Relaxed structures from a DFT study of Te on Si's site at the 30° Shockley partial in Si (Fd-3m)

They can include metastable forms and reference structures, such as a clean host or a free molecule. Learned potentials proposed many of the starting structures, and made any amorphous part.

The defect in the perfect supercell (Si575Te, charge -2), relaxed in r2SCAN:
576
Lattice="20.0042 -18.8602 0 20.0042 18.8602 0 0 0 15.3993" pbc="T T T"
Si 20.006 -16.501 0
Si 22.229 -15.716 0.001
Si 15.56 -13.358 0
Si 22.227 -13.359 0.001
Si 17.783 -12.573 0
Si 24.448 -12.575 0.001
Si 11.115 -10.215 0
Si 17.782 -10.215 0
Si 24.448 -10.217 0.002
Si 13.337 -9.43 0
Si 20.004 -9.43 0
Si 26.669 -9.432 0.004
Si 13.337 -7.073 0
Si 20.002 -7.073 0
Si 26.643 -7.075 0.011
Si 8.893 -6.286 0
Si 15.559 -6.288 0
Si 22.222 -6.286 0.001
Si 28.85 -6.274 0.042
Si 8.893 -3.929 0
Si 15.56 -3.93 0
Si 22.225 -3.928 0.001
Si 28.884 -3.92 0.002
Si 35.574 -3.922 0.007
Si 4.449 -3.143 0.001
Si 11.115 -3.144 0
Si 17.782 -3.145 0
Si 24.446 -3.14 0.001
Si 31.092 -3.106 0.042
Si 4.447 -0.786 0.001
Si 11.115 -0.787 0
Si 17.783 -0.788 0
Si 24.448 -0.784 0.001
Si 31.111 -0.756 0.009
Si 37.792 -0.781 0.002
Si 0.005 0.001 0.001
Si 6.67 -0.001 0.001
Si 13.337 -0.002 0
Si 20.005 0 0
Si 26.67 0.003 0.001
Si 33.343 0.004 0.003
Si 6.669 2.356 0
Si 13.338 2.356 0
Si 20.006 2.357 0.001
Si 26.672 2.361 0
Si 33.342 2.361 0.001
Si 8.891 3.14 0.001
Si 15.561 3.138 0
Si 22.228 3.144 0.001
Si 28.894 3.148 0
Si 35.565 3.146 0
Si 8.89 5.496 0.002
Si 15.565 5.494 0.002
Si 22.229 5.502 0.001
Si 28.895 5.505 0
Si 11.113 6.277 0.002
Si 17.785 6.283 0.001
Si 24.451 6.288 0
Si 31.119 6.288 0
Si 11.11 8.633 0.008
Si 17.79 8.64 0.003
Si 24.452 8.646 0.001
Si 13.346 9.369 0.013
Si 20.01 9.43 0.001
Si 26.675 9.432 0.001
Si 20.015 11.787 0.003
Si 26.675 11.789 0.001
Si 15.623 12.585 0.014
Si 22.235 12.574 0.001
Si 22.231 14.931 0.001
Si 17.793 15.721 0.003
Si 13.492 11.68 0.247
Si 18.894 -15.716 1.925
Si 18.892 -13.358 1.925
Si 25.561 -13.359 1.926
Si 14.447 -12.572 1.925
Si 21.114 -12.573 1.926
Si 14.447 -10.214 1.925
Si 21.113 -10.216 1.926
Si 27.78 -10.219 1.928
Si 10.003 -9.429 1.925
Si 16.67 -9.43 1.925
Si 23.335 -9.43 1.927
Si 10.004 -7.072 1.924
Si 16.669 -7.072 1.925
Si 23.323 -7.073 1.931
Si 30.001 -7.078 1.934
Si 12.225 -6.286 1.924
Si 18.891 -6.288 1.925
Si 25.539 -6.284 1.937
Si 5.559 -3.928 1.926
Si 12.226 -3.929 1.925
Si 18.892 -3.931 1.925
Si 25.555 -3.927 1.927
Si 32.233 -3.922 1.932
Si 7.781 -3.143 1.926
Si 14.448 -3.144 1.925
Si 21.114 -3.143 1.926
Si 27.777 -3.138 1.93
Si 34.457 -3.139 1.929
Si 1.116 -0.784 1.926
Si 7.78 -0.786 1.925
Si 14.448 -0.787 1.925
Si 21.116 -0.786 1.925
Si 27.78 -0.78 1.927
Si 34.455 -0.78 1.927
Si 3.337 0.001 1.926
Si 10.004 -0.002 1.926
Si 16.672 -0.003 1.925
Si 23.338 0.001 1.926
Si 29.998 0.02 1.935
Si 36.677 0.001 1.926
Si 3.335 2.359 1.926
Si 10.003 2.355 1.926
Si 16.673 2.354 1.925
Si 23.34 2.359 1.925
Si 30.003 2.373 1.93
Si 36.675 2.359 1.925
Si 5.558 3.143 1.925
Si 12.227 3.139 1.926
Si 18.895 3.142 1.925
Si 25.561 3.145 1.925
Si 32.228 3.147 1.926
Si 12.227 5.495 1.928
Si 18.897 5.499 1.926
Si 25.563 5.503 1.925
Si 32.229 5.504 1.925
Si 7.78 6.285 1.926
Si 14.456 6.264 1.934
Si 21.119 6.287 1.926
Si 27.784 6.29 1.925
Si 14.461 8.62 1.943
Si 21.12 8.644 1.926
Si 27.785 8.647 1.925
Si 9.999 9.424 1.93
Si 16.678 9.425 1.926
Si 23.342 9.431 1.926
Si 16.7 11.783 1.943
Si 23.344 11.789 1.926
Si 18.919 12.575 1.935
Si 25.565 12.575 1.926
Si 18.901 14.933 1.928
Si 21.121 15.718 1.926
Si 32.216 -6.277 1.972
Si 20.006 -16.502 3.85
Si 15.559 -13.359 3.85
Si 22.228 -13.359 3.85
Si 17.782 -12.574 3.85
Si 11.114 -10.214 3.85
Si 17.781 -10.216 3.85
Si 13.337 -9.43 3.85
Si 13.336 -7.073 3.85
Si 8.895 -6.286 3.85
Si 15.557 -6.288 3.849
Si 15.559 -3.93 3.85
Si 28.893 -3.927 3.849
Si 17.781 -3.146 3.849
Si 17.783 -0.789 3.849
Si 37.789 -0.785 3.85
Si 20.004 -0.001 3.85
Si 20.006 2.357 3.85
Si 33.34 2.36 3.849
Si 22.228 3.145 3.85
Si 35.564 3.144 3.85
Si 22.229 5.502 3.85
Si 24.452 6.289 3.85
Si 31.118 6.289 3.85
Si 24.453 8.646 3.85
Si 26.675 9.433 3.849
Si 26.678 11.79 3.849
Si 22.228 -15.717 3.85
Si 24.45 -12.573 3.85
Si 24.448 -10.216 3.85
Si 20.003 -9.431 3.85
Si 26.669 -9.43 3.851
Si 19.997 -7.073 3.852
Si 26.666 -7.072 3.852
Si 22.216 -6.286 3.854
Si 28.888 -6.284 3.854
Si 8.893 -3.929 3.85
Si 22.224 -3.929 3.851
Si 35.568 -3.927 3.853
Si 4.45 -3.143 3.851
Si 11.116 -3.145 3.85
Si 24.446 -3.141 3.852
Si 31.114 -3.137 3.853
Si 4.449 -0.785 3.85
Si 11.116 -0.787 3.85
Si 24.447 -0.783 3.851
Si 31.116 -0.779 3.851
Si 0.004 0.001 3.85
Si 6.671 0 3.85
Si 13.338 -0.003 3.85
Si 26.669 0.004 3.852
Si 33.34 0.002 3.851
Si 6.67 2.357 3.85
Si 13.339 2.354 3.851
Si 26.671 2.361 3.851
Si 8.892 3.142 3.851
Si 15.563 3.134 3.854
Si 28.892 3.154 3.853
Si 8.892 5.499 3.85
Si 15.567 5.488 3.857
Si 28.893 5.509 3.852
Si 11.114 6.283 3.851
Si 17.786 6.284 3.852
Si 11.114 8.641 3.854
Si 17.787 8.642 3.852
Si 13.335 9.426 3.852
Si 20.01 9.43 3.852
Si 13.345 11.783 3.865
Si 20.021 11.787 3.858
Si 15.565 12.577 3.851
Si 22.24 12.574 3.854
Si 22.233 14.932 3.851
Si 17.787 15.718 3.851
Si 18.893 -15.716 5.775
Si 18.892 -13.359 5.775
Si 25.561 -13.359 5.775
Si 14.446 -12.573 5.775
Si 21.116 -12.573 5.775
Si 14.447 -10.215 5.775
Si 21.114 -10.215 5.775
Si 27.782 -10.216 5.775
Si 10.003 -9.428 5.775
Si 16.669 -9.43 5.774
Si 23.336 -9.43 5.775
Si 10.004 -7.071 5.775
Si 16.665 -7.073 5.775
Si 23.333 -7.072 5.774
Si 30.004 -7.074 5.774
Si 12.226 -6.287 5.775
Si 18.885 -6.287 5.775
Si 25.556 -6.285 5.775
Si 32.225 -6.283 5.774
Si 5.561 -3.928 5.775
Si 12.226 -3.93 5.775
Si 18.891 -3.93 5.774
Si 25.559 -3.928 5.774
Si 32.231 -3.925 5.774
Si 7.783 -3.143 5.775
Si 14.448 -3.145 5.775
Si 21.113 -3.143 5.774
Si 27.781 -3.141 5.774
Si 34.452 -3.14 5.775
Si 1.114 -0.785 5.775
Si 7.782 -0.785 5.775
Si 14.449 -0.788 5.775
Si 21.115 -0.786 5.775
Si 27.782 -0.783 5.774
Si 34.452 -0.783 5.774
Si 3.337 0.001 5.775
Si 10.005 -0.001 5.775
Si 16.674 -0.008 5.775
Si 23.336 0.003 5.775
Si 30.003 0.005 5.774
Si 36.675 0.001 5.775
Si 16.676 2.348 5.775
Si 3.335 2.358 5.775
Si 10.004 2.356 5.775
Si 23.338 2.36 5.775
Si 30.005 2.363 5.774
Si 36.675 2.359 5.774
Si 5.558 3.144 5.775
Si 12.227 3.141 5.775
Si 18.896 3.141 5.775
Si 25.56 3.147 5.775
Si 32.227 3.146 5.774
Si 12.228 5.499 5.775
Si 18.899 5.499 5.775
Si 25.562 5.504 5.775
Si 32.228 5.503 5.774
Si 7.78 6.286 5.775
Si 14.451 6.281 5.775
Si 21.12 6.286 5.776
Si 27.781 6.296 5.775
Si 14.451 8.639 5.775
Si 21.122 8.643 5.775
Si 27.784 8.651 5.775
Si 10 9.43 5.775
Si 16.674 9.429 5.775
Si 23.343 9.431 5.775
Si 16.678 11.788 5.775
Si 23.352 11.789 5.776
Si 18.9 12.574 5.775
Si 25.57 12.575 5.776
Si 18.898 14.931 5.775
Si 21.12 15.718 5.775
Si 20.006 -16.502 7.7
Si 22.229 -15.716 7.7
Si 15.559 -13.359 7.699
Si 22.228 -13.359 7.699
Si 17.781 -12.574 7.699
Si 24.45 -12.573 7.7
Si 11.114 -10.214 7.7
Si 17.781 -10.216 7.699
Si 24.449 -10.216 7.7
Si 13.337 -9.43 7.7
Si 20.003 -9.431 7.699
Si 26.67 -9.429 7.699
Si 13.336 -7.073 7.7
Si 19.998 -7.073 7.697
Si 26.666 -7.072 7.698
Si 8.895 -6.286 7.701
Si 15.557 -6.288 7.7
Si 22.217 -6.287 7.695
Si 28.887 -6.284 7.694
Si 8.894 -3.929 7.7
Si 15.559 -3.931 7.7
Si 22.224 -3.929 7.698
Si 28.893 -3.927 7.7
Si 35.568 -3.927 7.696
Si 4.45 -3.142 7.7
Si 11.116 -3.144 7.7
Si 17.782 -3.146 7.7
Si 24.445 -3.141 7.697
Si 31.114 -3.136 7.694
Si 4.449 -0.785 7.7
Si 11.116 -0.787 7.7
Si 17.783 -0.79 7.701
Si 24.447 -0.783 7.698
Si 31.116 -0.778 7.697
Si 37.789 -0.785 7.699
Si 0.003 0.001 7.7
Si 6.671 0 7.7
Si 13.338 -0.002 7.7
Si 20.004 -0.001 7.7
Si 26.669 0.004 7.697
Si 33.34 0.003 7.698
Si 6.67 2.357 7.7
Si 13.339 2.355 7.699
Si 20.006 2.357 7.7
Si 26.671 2.361 7.699
Si 33.34 2.36 7.699
Si 8.892 3.142 7.7
Si 15.563 3.135 7.697
Si 22.228 3.145 7.701
Si 35.563 3.144 7.699
Si 28.892 3.154 7.695
Si 8.893 5.499 7.7
Si 15.567 5.489 7.694
Si 22.229 5.502 7.701
Si 28.893 5.509 7.697
Si 11.114 6.283 7.699
Si 17.785 6.285 7.699
Si 24.452 6.289 7.7
Si 31.118 6.289 7.699
Si 11.114 8.641 7.696
Si 17.788 8.643 7.698
Si 24.453 8.646 7.7
Si 13.335 9.426 7.699
Si 20.01 9.43 7.699
Si 26.675 9.434 7.701
Si 13.345 11.783 7.685
Si 20.02 11.787 7.694
Si 26.677 11.79 7.702
Si 15.564 12.577 7.7
Si 22.239 12.574 7.697
Si 22.232 14.932 7.699
Si 17.787 15.719 7.699
Si 18.893 -15.716 9.624
Si 18.892 -13.358 9.624
Si 25.561 -13.359 9.625
Si 14.447 -12.572 9.624
Si 21.115 -12.574 9.624
Si 14.447 -10.214 9.624
Si 21.113 -10.216 9.624
Si 27.78 -10.218 9.622
Si 10.003 -9.429 9.625
Si 16.67 -9.43 9.624
Si 23.336 -9.43 9.623
Si 10.004 -7.072 9.626
Si 16.669 -7.072 9.625
Si 23.322 -7.073 9.618
Si 30 -7.077 9.616
Si 12.225 -6.287 9.625
Si 18.891 -6.288 9.624
Si 25.538 -6.285 9.612
Si 32.214 -6.275 9.578
Si 5.559 -3.928 9.625
Si 12.226 -3.929 9.625
Si 18.893 -3.931 9.625
Si 25.554 -3.927 9.622
Si 32.233 -3.92 9.613
Si 7.781 -3.143 9.625
Si 14.448 -3.144 9.625
Si 21.115 -3.144 9.624
Si 27.776 -3.138 9.618
Si 34.457 -3.137 9.619
Si 1.115 -0.784 9.624
Si 7.78 -0.786 9.625
Si 14.449 -0.787 9.625
Si 21.116 -0.786 9.624
Si 27.78 -0.779 9.621
Si 34.454 -0.779 9.622
Si 3.337 0.002 9.625
Si 10.004 -0.002 9.624
Si 16.672 -0.003 9.625
Si 23.338 0.001 9.624
Si 29.996 0.02 9.612
Si 36.677 0.002 9.624
Si 3.335 2.359 9.625
Si 10.004 2.355 9.625
Si 16.674 2.354 9.624
Si 23.34 2.359 9.624
Si 30.002 2.374 9.618
Si 36.675 2.359 9.624
Si 5.558 3.144 9.624
Si 12.227 3.139 9.624
Si 18.895 3.142 9.625
Si 25.561 3.146 9.624
Si 32.228 3.147 9.623
Si 12.227 5.495 9.622
Si 18.897 5.499 9.624
Si 25.563 5.503 9.625
Si 32.229 5.504 9.624
Si 7.78 6.285 9.624
Si 14.456 6.265 9.617
Si 21.119 6.287 9.625
Si 27.784 6.29 9.624
Si 14.463 8.622 9.607
Si 21.12 8.644 9.624
Si 27.785 8.647 9.625
Si 10 9.425 9.62
Si 16.679 9.426 9.625
Si 23.342 9.431 9.625
Si 16.699 11.784 9.608
Si 23.343 11.788 9.624
Si 18.919 12.575 9.618
Si 25.565 12.575 9.625
Si 18.901 14.933 9.622
Si 21.121 15.718 9.624
Si 13.487 11.685 11.305
Si 20.007 -16.501 11.549
Si 22.228 -15.717 11.549
Si 15.56 -13.357 11.549
Si 22.227 -13.359 11.549
Si 17.783 -12.573 11.549
Si 24.449 -12.575 11.549
Si 11.114 -10.215 11.55
Si 17.782 -10.216 11.549
Si 24.448 -10.217 11.548
Si 13.337 -9.43 11.549
Si 20.005 -9.43 11.55
Si 26.67 -9.432 11.547
Si 13.337 -7.073 11.55
Si 20.002 -7.073 11.55
Si 26.642 -7.075 11.538
Si 8.893 -6.286 11.55
Si 15.559 -6.288 11.55
Si 22.223 -6.286 11.549
Si 28.849 -6.273 11.505
Si 15.56 -3.93 11.55
Si 22.225 -3.929 11.549
Si 28.883 -3.92 11.545
Si 35.574 -3.92 11.541
Si 11.115 -3.144 11.55
Si 17.782 -3.145 11.549
Si 24.446 -3.14 11.548
Si 31.091 -3.105 11.505
Si 4.447 -0.786 11.55
Si 11.116 -0.787 11.55
Si 17.783 -0.788 11.55
Si 24.448 -0.784 11.549
Si 31.111 -0.756 11.537
Si 37.791 -0.781 11.548
Si 0.005 0.002 11.549
Si 6.67 -0.001 11.549
Si 13.338 -0.002 11.55
Si 20.005 0 11.55
Si 26.669 0.004 11.548
Si 33.343 0.004 11.546
Si 13.338 2.356 11.55
Si 20.006 2.357 11.549
Si 26.672 2.361 11.549
Si 33.341 2.361 11.547
Si 8.892 3.14 11.549
Si 15.561 3.138 11.55
Si 22.228 3.144 11.55
Si 28.894 3.149 11.549
Si 35.565 3.146 11.549
Si 8.89 5.496 11.548
Si 15.565 5.494 11.548
Si 22.229 5.502 11.55
Si 28.895 5.505 11.549
Si 11.114 6.278 11.548
Si 17.785 6.283 11.55
Si 24.451 6.288 11.55
Si 31.118 6.288 11.549
Si 11.112 8.635 11.543
Si 17.79 8.641 11.548
Si 24.452 8.646 11.55
Si 13.346 9.371 11.537
Si 26.674 9.432 11.55
Si 20.015 11.787 11.549
Si 15.621 12.587 11.539
Si 17.792 15.721 11.548
Si 8.893 -3.929 11.55
Si 4.448 -3.143 11.55
Si 6.669 2.356 11.55
Si 20.011 9.43 11.55
Si 26.675 11.789 11.55
Si 22.234 12.574 11.55
Si 22.23 14.932 11.55
Si 18.898 -15.709 13.474
Si 18.896 -13.354 13.474
Si 25.551 -13.369 13.474
Si 14.447 -12.573 13.474
Si 21.119 -12.57 13.475
Si 14.447 -10.216 13.474
Si 21.117 -10.213 13.475
Si 27.763 -10.237 13.475
Si 10.002 -9.429 13.475
Si 16.67 -9.43 13.474
Si 23.34 -9.428 13.474
Si 29.705 -7.177 13.472
Si 10.003 -7.071 13.475
Si 16.669 -7.073 13.475
Si 23.334 -7.07 13.475
Si 12.225 -6.286 13.475
Si 18.891 -6.287 13.475
Si 25.557 -6.283 13.474
Te 32.23 -6.291 13.476
Si 5.559 -3.928 13.475
Si 12.226 -3.929 13.475
Si 18.892 -3.93 13.475
Si 25.555 -3.926 13.474
Si 32.23 -3.613 13.472
Si 7.781 -3.143 13.475
Si 14.448 -3.144 13.474
Si 21.115 -3.143 13.474
Si 27.776 -3.137 13.473
Si 34.503 -3.108 13.474
Si 1.112 -0.787 13.475
Si 7.781 -0.785 13.475
Si 14.449 -0.787 13.475
Si 21.116 -0.786 13.474
Si 27.78 -0.78 13.474
Si 34.465 -0.759 13.473
Si 3.334 -0.002 13.475
Si 10.004 -0.001 13.475
Si 16.672 -0.003 13.475
Si 23.338 0.001 13.474
Si 30.002 0.005 13.474
Si 36.691 0.017 13.475
Si 3.331 2.354 13.475
Si 10.003 2.356 13.475
Si 16.673 2.354 13.474
Si 23.339 2.359 13.474
Si 30.004 2.363 13.474
Si 36.682 2.372 13.474
Si 5.553 3.137 13.475
Si 12.227 3.141 13.475
Si 18.895 3.141 13.474
Si 25.561 3.145 13.475
Si 32.229 3.144 13.474
Si 12.227 5.5 13.475
Si 18.897 5.499 13.475
Si 25.562 5.503 13.475
Si 32.229 5.502 13.474
Si 7.769 6.267 13.474
Si 14.454 6.274 13.474
Si 21.119 6.286 13.475
Si 27.784 6.29 13.474
Si 14.461 8.631 13.474
Si 21.121 8.644 13.475
Si 27.785 8.647 13.475
Si 9.986 9.371 13.474
Si 16.682 9.423 13.475
Si 23.342 9.431 13.475
Si 16.69 11.781 13.475
Si 23.344 11.789 13.475
Si 18.907 12.573 13.475
Si 25.565 12.575 13.475
Si 18.896 14.93 13.475
Si 21.119 15.717 13.476
